Relaxed crystal structures

HgIn4P4S (R3m), relaxed in HSE06:
{"group": "R3m", "cell": {"a": 4.173, "c": 51.205}, "sites": [["Hg", "3a", 0, 0, 0], ["In", "3a", 0, 0, 0.1976], ["In", "3a", 0, 0, 0.3978], ["In", "3a", 0, 0, 0.5971], ["In", "3a", 0, 0, 0.7977], ["P", "3a", 0, 0, 0.0482], ["P", "3a", 0, 0, 0.2477], ["P", "3a", 0, 0, 0.4479], ["P", "3a", 0, 0, 0.8478], ["S", "3a", 0, 0, 0.6457]]}

AgGeSiP3 (Cc), relaxed in HSE06:
{"group": "Cc", "cell": {"a": 6.619, "b": 11.671, "c": 6.547, "beta": 107.38}, "sites": [["Ag", "4a", 0, 0.0813, 0], ["Si", "4a", 0.0128, 0.4167, -0.0078], ["Ge", "4a", -0.0142, 0.7443, -0.0132], ["P", "4a", 0.3879, 0.0741, 0.1253], ["P", "4a", 0.3587, 0.404, 0.1083], ["P", "4a", 0.3648, 0.7624, 0.1064]]}

BeSiAsP (I212121), relaxed in HSE06:
{"group": "I2_12_12_1", "cell": {"a": 5.219, "b": 5.208, "c": 10.409}, "sites": [["Be", "4c", 0, 0.25, 0.3689], ["Si", "4c", 0, 0.25, 0.8712], ["P", "4a", 0.2386, 0, 0.25], ["As", "4b", 0.25, 0.5201, 0]]}
